Relaxed structures from a DFT study of Pt on Si's site at the Frank partial of interstitial type in Si (Fd-3m)

They can include metastable forms and reference structures, such as a clean host or a free molecule. Learned potentials proposed many of the starting structures, and made any amorphous part.

The defect in the dipole's cell (PtSi623), relaxed in r2SCAN:
624
Lattice="20.0514 -20.3168 -0.0005 20.2121 20.3168 -0.0013 0 0 15.3992" pbc="T T T"
Si 25.359 -12.394 0.021
Si 18.651 -9.756 0.023
Si 14.119 -9.167 0.013
Si 20.899 -9.011 0.04
Si 14.134 -6.774 0.048
Si 30.062 3.958 0.009
Si 30.046 6.446 0.019
Si 25.571 6.775 0.044
Si 18.796 9.022 0.037
Si 25.584 9.169 0.006
Si 21.046 9.77 0.018
Si 14.33 12.406 0.016
Si 25.373 -10.05 0.056
Si 27.657 -9.521 0.098
Si 27.652 -7.139 0.109
Si 20.921 -6.66 0.078
Si 29.915 -6.554 0.117
Si 23.198 -5.975 0.094
Si 16.369 -5.898 0.07
Si 29.935 -4.157 0.146
Si 23.24 -3.601 0.131
Si 16.381 -3.518 0.118
Si 25.522 -2.896 0.148
Si 11.797 -2.814 0.123
Si 18.66 -2.738 0.125
Si 21.041 2.748 0.124
Si 27.908 2.773 0.117
Si 23.322 3.525 0.114
Si 16.452 3.605 0.137
Si 23.334 5.906 0.066
Si 16.495 5.981 0.097
Si 9.777 6.561 0.13
Si 18.774 6.67 0.077
Si 12.041 7.144 0.116
Si 12.036 9.527 0.097
Si 14.32 10.061 0.055
Si 25.501 -0.479 0.248
Si 18.711 -0.366 0.188
Si 20.988 0.376 0.184
Si 14.165 2.895 0.166
Si 9.758 4.164 0.177
Si 14.173 0.473 0.279
Si 11.912 -0.296 0.427
Si 27.763 0.279 0.352
Pt 31.172 1.521 1.246
Si 8.297 -1.342 1.475
Si 6.009 -1.14 1.601
Si 35.775 -1.895 1.745
Si 33.651 -1.042 1.655
Si 5.947 1.122 1.659
Si 33.444 1.249 1.662
Si 3.836 1.953 1.742
Si 37.794 1.985 1.734
Si 22.082 18.348 1.734
Si 19.731 -19.146 1.751
Si 17.565 -15.99 1.845
Si 6.384 -4.775 1.843
Si 8.501 -3.638 1.843
Si 22.125 16.006 1.836
Si 19.935 19.16 1.751
Si 24.119 -16.064 1.873
Si 19.76 -15.201 1.86
Si 26.443 -13.254 1.945
Si 13.121 -13.137 1.897
Si 19.759 -12.868 1.903
Si 15.298 -12.194 1.904
Si 21.994 -12.141 1.922
Si 15.289 -9.847 1.936
Si 10.813 -9.578 1.9
Si 10.857 -7.198 1.893
Si 33.314 -4.724 1.892
Si 35.599 -4.208 1.867
Si 6.363 4.737 1.9
Si 33.399 4.877 1.879
Si 28.853 7.183 1.897
Si 22.196 9.028 1.946
Si 28.899 9.572 1.892
Si 24.425 9.882 1.926
Si 17.7 12.159 1.917
Si 24.43 12.24 1.888
Si 19.935 12.885 1.897
Si 26.614 13.215 1.869
Si 13.245 13.266 1.942
Si 19.929 15.218 1.853
Si 28.739 -10.44 2.026
Si 22.016 -9.804 1.962
Si 24.292 -9.175 1.983
Si 17.515 -9.003 1.953
Si 30.995 -7.49 2.028
Si 24.316 -6.809 2.015
Si 17.525 -6.645 1.991
Si 26.599 -6.186 2.036
Si 12.977 -6.031 1.976
Si 19.786 -5.876 2.007
Si 12.966 -3.595 2.038
Si 19.815 -3.513 2.046
Si 24.481 2.74 2.044
Si 19.886 3.529 2.045
Si 26.748 3.591 2.028
Si 31.365 3.71 2.014
Si 19.917 5.893 2.004
Si 26.728 6.029 1.97
Si 13.107 6.209 2.044
Si 22.181 6.666 1.986
Si 15.387 6.829 2.018
Si 8.694 7.497 2.04
Si 15.408 9.193 1.982
Si 17.682 9.823 1.959
Si 10.953 10.447 2.024
Si 26.645 -3.77 2.063
Si 28.93 -3.112 2.101
Si 22.103 -2.786 2.059
Si 15.226 -2.735 2.05
Si 22.131 -0.41 2.117
Si 17.57 0.422 2.12
Si 17.597 2.799 2.064
Si 10.792 3.156 2.136
Si 13.07 3.801 2.081
Si 15.303 -0.34 2.176
Si 24.4 0.344 2.159
Si 28.868 -0.64 2.329
Si 10.874 0.718 2.427
Si 30.927 0.233 3.184
Si 8.822 -0.071 3.337
Si 5.031 -1.932 3.548
Si 34.627 1.964 3.535
Si 32.487 -1.546 3.591
Si 2.876 -1.162 3.65
Si 36.782 1.18 3.64
Si 7.147 1.593 3.579
Si 20.748 -18.343 3.681
Si 36.83 -1.133 3.656
Si 2.835 1.152 3.666
Si 18.916 18.359 3.675
Si 20.834 -16.001 3.781
Si 23.05 -15.263 3.801
Si 16.501 -15.212 3.789
Si 16.448 -12.892 3.825
Si 23.081 -12.949 3.844
Si 18.658 -12.09 3.836
Si 11.957 -10.217 3.834
Si 9.706 -6.545 3.808
Si 5.179 -4.222 3.758
Si 9.725 -4.153 3.791
Si 32.232 -3.846 3.807
Si 7.444 3.878 3.822
Si 29.988 4.207 3.841
Si 34.553 4.251 3.795
Si 29.99 6.586 3.831
Si 32.13 7.741 3.818
Si 27.748 10.234 3.819
Si 21.048 12.111 3.825
Si 27.787 12.602 3.797
Si 23.262 12.916 3.809
Si 16.608 12.972 3.834
Si 23.222 15.238 3.767
Si 16.631 15.289 3.786
Si 18.851 16.016 3.772
Si 25.36 -12.392 3.87
Si 25.375 -10.048 3.906
Si 18.658 -9.75 3.874
Si 27.658 -9.517 3.947
Si 14.121 -9.155 3.864
Si 20.905 -9.004 3.891
Si 14.135 -6.765 3.899
Si 20.928 -6.653 3.927
Si 23.207 -5.966 3.944
Si 16.37 -5.894 3.92
Si 23.333 5.907 3.914
Si 16.495 5.981 3.946
Si 18.774 6.67 3.926
Si 25.57 6.778 3.89
Si 18.797 9.022 3.886
Si 25.584 9.171 3.853
Si 12.036 9.527 3.946
Si 21.046 9.769 3.867
Si 14.32 10.06 3.904
Si 14.332 12.404 3.864
Si 27.653 -7.134 3.958
Si 29.914 -6.548 3.964
Si 29.927 -4.148 4.001
Si 23.251 -3.59 3.979
Si 16.382 -3.515 3.969
Si 25.541 -2.884 3.999
Si 11.796 -2.813 3.973
Si 18.661 -2.736 3.975
Si 18.712 -0.365 4.037
Si 20.988 0.377 4.033
Si 21.041 2.749 3.972
Si 27.924 2.833 3.966
Si 14.165 2.895 4.015
Si 23.322 3.527 3.96
Si 16.452 3.605 3.986
Si 9.757 4.163 4.027
Si 9.777 6.561 3.98
Si 12.041 7.144 3.966
Si 25.553 -0.465 4.101
Si 14.172 0.473 4.128
Si 27.826 0.311 4.228
Si 11.91 -0.295 4.277
Si 8.296 -1.342 5.325
Si 31.424 1.4 5.266
Si 6.008 -1.141 5.452
Si 33.732 -1.089 5.502
Si 5.945 1.121 5.509
Si 33.702 1.175 5.463
Si 19.732 -19.146 5.6
Si 35.836 -1.936 5.583
Si 3.835 1.953 5.592
Si 37.797 1.986 5.58
Si 22.079 18.347 5.582
Si 19.931 19.159 5.598
Si 24.119 -16.064 5.723
Si 17.579 -15.99 5.705
Si 19.77 -15.201 5.716
Si 13.092 -13.188 5.736
Si 10.855 -7.188 5.747
Si 6.385 -4.775 5.692
Si 33.324 -4.716 5.732
Si 35.62 -4.236 5.715
Si 8.501 -3.638 5.693
Si 31.217 3.675 5.728
Si 6.363 4.737 5.75
Si 33.328 4.808 5.712
Si 24.431 12.24 5.738
Si 19.937 12.884 5.746
Si 26.615 13.214 5.719
Si 19.931 15.216 5.701
Si 22.127 16.005 5.686
Si 26.443 -13.253 5.794
Si 19.762 -12.869 5.756
Si 15.275 -12.218 5.75
Si 21.995 -12.142 5.774
Si 15.279 -9.863 5.785
Si 22.015 -9.807 5.813
Si 10.809 -9.565 5.756
Si 24.289 -9.18 5.834
Si 17.507 -9.011 5.802
Si 17.522 -6.65 5.84
Si 12.976 -6.027 5.827
Si 26.724 6.046 5.823
Si 22.181 6.666 5.835
Si 28.839 7.224 5.762
Si 22.196 9.028 5.795
Si 15.409 9.193 5.831
Si 28.889 9.6 5.755
Si 17.683 9.824 5.807
Si 24.426 9.882 5.775
Si 17.701 12.162 5.762
Si 13.247 13.271 5.784
Si 28.74 -10.438 5.875
Si 30.997 -7.486 5.876
Si 24.309 -6.817 5.866
Si 26.589 -6.2 5.888
Si 19.785 -5.878 5.855
Si 26.625 -3.792 5.918
Si 12.965 -3.592 5.889
Si 19.816 -3.514 5.894
Si 22.106 -2.785 5.907
Si 15.226 -2.734 5.9
Si 24.48 2.747 5.89
Si 17.597 2.799 5.913
Si 19.886 3.53 5.893
Si 26.741 3.61 5.878
Si 13.07 3.8 5.931
Si 19.918 5.893 5.853
Si 13.108 6.208 5.894
Si 15.388 6.828 5.868
Si 8.695 7.498 5.889
Si 10.954 10.45 5.873
Si 28.901 -3.147 5.964
Si 22.138 -0.409 5.958
Si 15.303 -0.339 6.026
Si 17.57 0.423 5.969
Si 24.411 0.35 5.999
Si 10.791 3.155 5.986
Si 28.826 -0.708 6.235
Si 10.87 0.717 6.278
Si 30.878 0.092 7.107
Si 8.817 -0.071 7.19
Si 5.032 -1.936 7.399
Si 32.538 -1.575 7.421
Si 7.141 1.592 7.432
Si 34.665 1.955 7.416
Si 20.747 -18.344 7.533
Si 2.876 -1.163 7.498
Si 36.837 -1.137 7.51
Si 2.834 1.151 7.516
Si 36.812 1.176 7.505
Si 18.922 18.356 7.53
Si 20.839 -16.003 7.635
Si 16.477 -15.219 7.63
Si 5.183 -4.227 7.611
Si 9.723 -4.15 7.644
Si 34.523 4.243 7.626
Si 23.224 15.237 7.617
Si 16.639 15.277 7.642
Si 18.856 16.013 7.623
Si 23.054 -15.265 7.653
Si 23.082 -12.951 7.695
Si 16.438 -12.899 7.67
Si 25.36 -12.393 7.721
Si 18.65 -12.095 7.684
Si 11.957 -10.227 7.679
Si 18.653 -9.755 7.723
Si 14.118 -9.16 7.712
Si 20.901 -9.008 7.74
Si 14.134 -6.769 7.748
Si 9.704 -6.539 7.662
Si 32.245 -3.863 7.656
Si 7.444 3.877 7.672
Si 29.968 4.172 7.658
Si 29.992 6.561 7.67
Si 25.565 6.784 7.745
Si 32.125 7.727 7.661
Si 18.798 9.023 7.735
Si 25.581 9.176 7.707
Si 21.049 9.769 7.718
Si 27.739 10.249 7.68
Si 21.05 12.11 7.675
Si 14.332 12.406 7.71
Si 27.783 12.612 7.655
Si 23.264 12.914 7.66
Si 16.612 12.963 7.686
Si 25.374 -10.049 7.756
Si 27.658 -9.52 7.797
Si 27.654 -7.137 7.809
Si 20.923 -6.657 7.777
Si 29.917 -6.554 7.817
Si 23.202 -5.97 7.794
Si 16.369 -5.896 7.769
Si 23.243 -3.594 7.83
Si 16.381 -3.516 7.817
Si 11.796 -2.812 7.824
Si 18.66 -2.737 7.823
Si 21.04 2.75 7.821
Si 27.901 2.823 7.813
Si 23.321 3.528 7.81
Si 16.453 3.605 7.836
Si 23.331 5.909 7.765
Si 16.496 5.981 7.796
Si 9.776 6.56 7.829
Si 18.776 6.671 7.776
Si 12.04 7.144 7.814
Si 12.037 9.526 7.794
Si 14.32 10.061 7.752
Si 29.934 -4.157 7.854
Si 25.529 -2.888 7.852
Si 18.713 -0.365 7.884
Si 20.991 0.378 7.877
Si 14.165 2.895 7.865
Si 9.756 4.163 7.876
Si 25.524 -0.465 7.957
Si 14.171 0.474 7.978
Si 11.91 -0.295 8.127
Si 27.784 0.302 8.086
Si 31.391 1.356 9.113
Si 8.292 -1.342 9.178
Si 6.003 -1.14 9.303
Si 33.673 1.154 9.304
Si 35.84 -1.941 9.436
Si 33.731 -1.108 9.359
Si 5.936 1.121 9.363
Si 3.823 1.951 9.45
Si 37.807 1.983 9.445
Si 22.083 18.347 9.434
Si 19.74 -19.147 9.46
Si 17.566 -15.992 9.548
Si 8.499 -3.638 9.547
Si 31.197 3.641 9.548
Si 22.128 16.005 9.536
Si 19.936 19.159 9.451
Si 24.119 -16.067 9.575
Si 19.76 -15.203 9.562
Si 26.442 -13.255 9.645
Si 13.084 -13.205 9.58
Si 19.757 -12.872 9.604
Si 15.266 -12.228 9.597
Si 21.991 -12.145 9.623
Si 15.274 -9.871 9.633
Si 10.809 -9.574 9.602
Si 10.855 -7.195 9.595
Si 6.385 -4.778 9.551
Si 33.326 -4.727 9.585
Si 35.621 -4.242 9.564
Si 6.362 4.736 9.6
Si 33.309 4.787 9.554
Si 28.843 7.206 9.606
Si 22.197 9.029 9.648
Si 28.89 9.585 9.602
Si 24.427 9.882 9.632
Si 17.703 12.156 9.615
Si 24.431 12.24 9.593
Si 19.938 12.883 9.596
Si 26.617 13.209 9.582
Si 13.249 13.262 9.635
Si 19.933 15.215 9.552
Si 28.74 -10.442 9.725
Si 22.011 -9.81 9.662
Si 24.285 -9.185 9.683
Si 17.502 -9.017 9.651
Si 30.998 -7.494 9.726
Si 24.305 -6.822 9.715
Si 17.518 -6.655 9.69
Si 26.584 -6.206 9.737
Si 12.976 -6.031 9.677
Si 19.779 -5.882 9.705
Si 12.965 -3.594 9.738
Si 19.81 -3.518 9.744
Si 15.226 -2.735 9.749
Si 24.471 2.743 9.743
Si 19.887 3.53 9.744
Si 26.732 3.601 9.73
Si 19.918 5.895 9.705
Si 26.723 6.039 9.673
Si 13.108 6.209 9.743
Si 22.183 6.666 9.689
Si 15.388 6.828 9.717
Si 8.694 7.495 9.739
Si 15.409 9.192 9.678
Si 17.684 9.821 9.657
Si 10.954 10.444 9.722
Si 26.618 -3.8 9.767
Si 28.895 -3.158 9.81
Si 22.097 -2.789 9.757
Si 22.122 -0.412 9.81
Si 17.57 0.423 9.817
Si 17.597 2.799 9.763
Si 10.792 3.156 9.836
Si 13.07 3.801 9.781
Si 15.303 -0.339 9.874
Si 24.387 0.346 9.854
Si 28.808 -0.721 10.078
Si 10.873 0.717 10.127
Si 8.821 -0.07 11.037
Si 30.86 0.072 10.961
Si 5.026 -1.93 11.252
Si 32.529 -1.585 11.275
Si 7.146 1.593 11.278
Si 34.631 1.94 11.266
Si 20.729 -18.346 11.403
Si 2.869 -1.161 11.354
Si 36.84 -1.139 11.361
Si 2.82 1.152 11.378
Si 36.787 1.174 11.354
Si 18.924 18.356 11.381
Si 20.831 -16.004 11.483
Si 23.048 -15.267 11.501
Si 16.467 -15.226 11.476
Si 23.078 -12.953 11.544
Si 16.432 -12.905 11.517
Si 18.644 -12.099 11.532
Si 11.956 -10.235 11.527
Si 9.707 -6.548 11.513
Si 5.177 -4.22 11.462
Si 9.725 -4.155 11.494
Si 32.241 -3.873 11.506
Si 7.445 3.878 11.521
Si 29.971 4.146 11.497
Si 34.512 4.231 11.468
Si 29.997 6.537 11.514
Si 32.123 7.718 11.507
Si 27.757 10.215 11.544
Si 21.047 12.111 11.527
Si 27.792 12.589 11.513
Si 23.261 12.917 11.512
Si 16.612 12.961 11.537
Si 23.22 15.239 11.47
Si 16.641 15.275 11.492
Si 18.856 16.013 11.472
Si 25.357 -12.396 11.57
Si 25.371 -10.053 11.605
Si 18.649 -9.759 11.572
Si 27.655 -9.524 11.646
Si 14.116 -9.164 11.561
Si 20.896 -9.012 11.59
Si 14.133 -6.772 11.597
Si 20.919 -6.662 11.626
Si 23.197 -5.976 11.643
Si 16.367 -5.899 11.619
Si 23.336 5.907 11.619
Si 16.495 5.982 11.646
Si 18.774 6.671 11.627
Si 25.575 6.775 11.602
Si 18.796 9.023 11.588
Si 25.587 9.167 11.561
Si 12.037 9.525 11.645
Si 21.046 9.77 11.569
Si 14.321 10.056 11.601
Si 14.335 12.398 11.56
Si 27.65 -7.144 11.658
Si 29.914 -6.563 11.664
Si 29.928 -4.17 11.699
Si 23.236 -3.601 11.679
Si 16.38 -3.518 11.667
Si 25.521 -2.898 11.701
Si 11.797 -2.814 11.673
Si 18.658 -2.738 11.674
Si 18.707 -0.366 11.734
Si 20.981 0.377 11.729
Si 21.039 2.749 11.673
Si 27.897 2.807 11.661
Si 14.166 2.895 11.715
Si 23.32 3.526 11.664
Si 16.453 3.605 11.686
Si 9.757 4.163 11.726
Si 9.777 6.56 11.679
Si 12.04 7.143 11.665
Si 25.506 -0.477 11.803
Si 14.174 0.473 11.827
Si 27.761 0.282 11.927
Si 11.912 -0.296 11.977
Si 8.296 -1.341 13.024
Si 31.345 1.291 12.975
Si 6.009 -1.139 13.151
Si 33.732 -1.113 13.21
Si 5.948 1.122 13.209
Si 33.636 1.148 13.162
Si 19.697 -19.146 13.324
Si 35.84 -1.941 13.285
Si 3.838 1.953 13.294
Si 37.748 1.98 13.316
Si 22.072 18.35 13.289
Si 19.922 19.159 13.31
Si 24.118 -16.064 13.423
Si 17.559 -15.994 13.395
Si 19.755 -15.207 13.41
Si 13.082 -13.213 13.426
Si 15.264 -12.231 13.446
Si 10.857 -7.203 13.447
Si 6.384 -4.774 13.394
Si 33.33 -4.738 13.427
Si 35.622 -4.241 13.411
Si 8.501 -3.637 13.394
Si 31.206 3.589 13.379
Si 6.362 4.737 13.45
Si 33.303 4.778 13.398
Si 24.43 12.24 13.44
Si 19.935 12.886 13.448
Si 26.614 13.215 13.423
Si 19.927 15.218 13.406
Si 22.122 16.007 13.388
Si 26.442 -13.254 13.494
Si 19.753 -12.875 13.453
Si 21.987 -12.15 13.472
Si 15.274 -9.874 13.482
Si 22.006 -9.815 13.511
Si 10.813 -9.586 13.455
Si 24.28 -9.192 13.532
Si 17.502 -9.018 13.5
Si 17.518 -6.656 13.54
Si 12.977 -6.034 13.526
Si 26.735 6.021 13.531
Si 22.181 6.665 13.538
Si 28.884 7.136 13.489
Si 22.195 9.028 13.497
Si 15.408 9.194 13.532
Si 28.912 9.54 13.474
Si 17.682 9.825 13.51
Si 24.425 9.881 13.478
Si 17.699 12.162 13.47
Si 13.25 13.255 13.482
Si 28.74 -10.441 13.576
Si 30.998 -7.491 13.578
Si 24.297 -6.831 13.565
Si 26.574 -6.22 13.586
Si 19.78 -5.883 13.555
Si 26.602 -3.822 13.615
Si 12.965 -3.596 13.588
Si 19.811 -3.519 13.595
Si 28.871 -3.185 13.648
Si 22.098 -2.79 13.608
Si 15.226 -2.736 13.6
Si 24.475 2.737 13.595
Si 17.597 2.799 13.614
Si 19.886 3.529 13.595
Si 26.743 3.587 13.586
Si 13.071 3.801 13.631
Si 19.917 5.893 13.555
Si 13.108 6.209 13.594
Si 15.388 6.829 13.568
Si 8.694 7.496 13.589
Si 10.954 10.446 13.573
Si 22.117 -0.413 13.659
Si 15.303 -0.34 13.725
Si 24.381 0.342 13.703
Si 17.57 0.422 13.67
Si 10.792 3.156 13.686
Si 28.785 -0.765 13.888
Si 10.875 0.717 13.977
Si 30.796 -0.027 14.815
Si 8.823 -0.071 14.887
Si 5.032 -1.931 15.098
Si 32.513 -1.61 15.104
Si 7.149 1.594 15.129
Si 20.748 -18.343 15.234
Si 2.877 -1.161 15.2
Si 36.813 -1.137 15.223
Si 2.835 1.152 15.216
Si 36.714 1.175 15.237
Si 34.534 1.954 15.151
Si 18.904 18.361 15.24
Si 20.832 -16.001 15.33
Si 16.472 -15.222 15.324
Si 5.179 -4.221 15.309
Si 9.725 -4.154 15.341
Si 32.251 -3.89 15.346
Si 34.512 4.25 15.315
Si 27.787 12.602 15.35
Si 23.222 15.239 15.317
Si 18.847 16.018 15.326
Si 23.049 -15.264 15.351
Si 23.079 -12.951 15.394
Si 16.434 -12.9 15.367
Si 18.647 -12.097 15.382
Si 11.958 -10.244 15.379
Si 9.706 -6.545 15.358
Si 7.445 3.879 15.371
Si 32.136 7.701 15.366
Si 27.746 10.234 15.374
Si 21.048 12.111 15.376
Si 23.261 12.916 15.36
Si 16.607 12.972 15.393
Si 16.628 15.29 15.351
